Relaxed structures: Pnma ZrGe(001) on Fm-3m Cu(110)

2 cells of ZrGe(001) on 6 of Cu(110), with [100] along [001]; the film is strained by +0.8% and −3.0% in the plane and +0.9% along its normal. The learned potential PET-MAD placed the film on the substrate, for up to three pairs of terminations. DFT then relaxed up to 6 Å on each side of the interface, with the rest of the substrate held and the rest of the film rigid, and the same atoms of each slab alone.

The interface (60 Cu, 20 Ge and 20 Zr atoms), relaxed in r2SCAN+rVV10:
100
Lattice="0 7.1388 0 -7.5718 0 0 0 0 38.4" pbc="T T F"
Cu -6.306 1.783 6.785
Cu -3.782 1.783 6.785
Cu -1.258 1.783 6.785
Cu -6.306 5.352 6.785
Cu -3.782 5.352 6.785
Cu -1.258 5.352 6.785
Cu -7.568 3.568 7.92
Cu -5.044 3.568 7.92
Cu -2.52 3.568 7.92
Cu -7.568 7.137 7.92
Cu -5.044 7.137 7.92
Cu -2.52 7.137 7.92
Cu -6.305 1.785 9.217
Cu -3.781 1.785 9.217
Cu -1.257 1.785 9.217
Cu -6.305 5.354 9.217
Cu -3.781 5.354 9.217
Cu -1.257 5.354 9.217
Cu -7.57 0 10.453
Cu -5.046 0 10.453
Cu -2.523 0 10.453
Cu -7.57 3.569 10.453
Cu -5.046 3.569 10.453
Cu -2.523 3.569 10.453
Cu -6.31 1.785 11.691
Cu -3.786 1.785 11.691
Cu -1.262 1.785 11.691
Cu -6.31 5.354 11.691
Cu -3.786 5.354 11.691
Cu -1.262 5.354 11.691
Cu -7.564 0.017 13.002
Cu -5.035 0.012 12.97
Cu -2.513 0.006 12.95
Cu -7.555 3.554 12.98
Cu -5.045 3.559 12.963
Cu -2.507 3.563 12.963
Cu -3.757 1.798 14.221
Cu -3.767 5.337 14.198
Cu -1.232 5.348 14.2
Cu -6.294 5.369 14.194
Cu -6.287 1.769 14.274
Cu -1.236 1.788 14.255
Cu -2.493 0.023 15.412
Cu -4.987 0.043 15.475
Cu -7.519 3.523 15.503
Cu -5.019 3.529 15.472
Cu -2.48 3.524 15.5
Cu -7.558 0.058 15.596
Cu -6.236 5.348 16.611
Cu -3.694 5.305 16.683
Cu -1.242 5.297 16.654
Cu -3.741 1.845 16.821
Cu -1.168 1.869 16.931
Cu -6.271 1.777 17.026
Cu -2.465 0.007 17.786
Cu -4.947 6.973 17.892
Cu -4.932 3.714 17.974
Cu -7.465 3.844 18.046
Cu -0.01 6.71 18.141
Cu -2.413 3.632 18.207
Zr -4.053 1.721 19.739
Zr -0.334 1.751 19.751
Ge -2.144 6.884 20.013
Ge -6 6.967 19.969
Ge -5.997 3.604 20.168
Ge -2.194 3.427 20.805
Zr -4.096 5.348 20.988
Zr -0.272 5.343 21.056
Zr -5.957 0.773 22.482
Zr -2.171 0.82 22.492
Ge -4.121 2.775 22.468
Ge -0.224 2.766 22.487
Ge -4.052 6.274 23.581
Ge -0.289 6.282 23.611
Zr -5.956 4.314 23.755
Zr -2.173 4.288 23.756
Zr -4.061 1.812 25.157
Zr -0.275 1.812 25.157
Ge -5.954 6.983 25.284
Ge -2.168 6.983 25.284
Ge -5.954 3.413 26.345
Ge -2.168 3.413 26.345
Zr -4.061 5.381 26.473
Zr -0.275 5.381 26.473
Zr -5.954 0.77 27.873
Zr -2.168 0.77 27.873
Ge -4.06 2.744 27.979
Ge -0.274 2.744 27.979
Ge -4.063 6.346 29.108
Ge -0.277 6.346 29.108
Zr -5.955 4.359 29.163
Zr -2.169 4.359 29.163
Zr -4.061 1.814 30.556
Zr -0.275 1.814 30.556
Ge -5.952 7.052 31.132
Ge -2.166 7.052 31.132
Zr -4.062 5.194 31.708
Zr -0.276 5.194 31.708
Ge -5.953 3.33 31.787
Ge -2.167 3.33 31.787

The strained slab of Pnma ZrGe(001) alone (20 Ge and 20 Zr atoms), relaxed in r2SCAN+rVV10:
40
Lattice="0 7.1388 0 -7.5718 0 0 0 0 25.6" pbc="T T F"
Ge -5.846 6.803 6.736
Ge -2.06 6.803 6.736
Zr -3.953 1.54 6.878
Zr -0.167 1.54 6.878
Ge -5.846 3.399 7.591
Ge -2.06 3.399 7.59
Zr -3.953 5.359 8.065
Zr -0.167 5.359 8.065
Zr -5.846 0.727 9.405
Zr -2.06 0.727 9.405
Ge -3.953 2.688 9.517
Ge -0.167 2.688 9.517
Ge -3.953 6.248 10.632
Ge -0.167 6.248 10.632
Zr -5.846 4.249 10.7
Zr -2.06 4.249 10.7
Zr -3.953 1.787 12.143
Zr -0.167 1.787 12.143
Ge -5.846 6.958 12.27
Ge -2.06 6.958 12.27
Ge -5.846 3.389 13.331
Ge -2.06 3.389 13.331
Zr -3.953 5.356 13.458
Zr -0.167 5.356 13.458
Zr -5.846 0.745 14.859
Zr -2.06 0.745 14.859
Ge -3.952 2.719 14.964
Ge -0.166 2.719 14.964
Zr -5.846 4.334 16.149
Zr -2.061 4.334 16.149
Ge -3.955 6.321 16.093
Ge -0.169 6.321 16.093
Zr -3.953 1.789 17.541
Zr -0.167 1.789 17.541
Ge -5.843 7.027 18.118
Ge -2.058 7.027 18.118
Zr -3.954 5.169 18.694
Zr -0.168 5.169 18.694
Ge -5.844 3.305 18.772
Ge -2.059 3.305 18.772
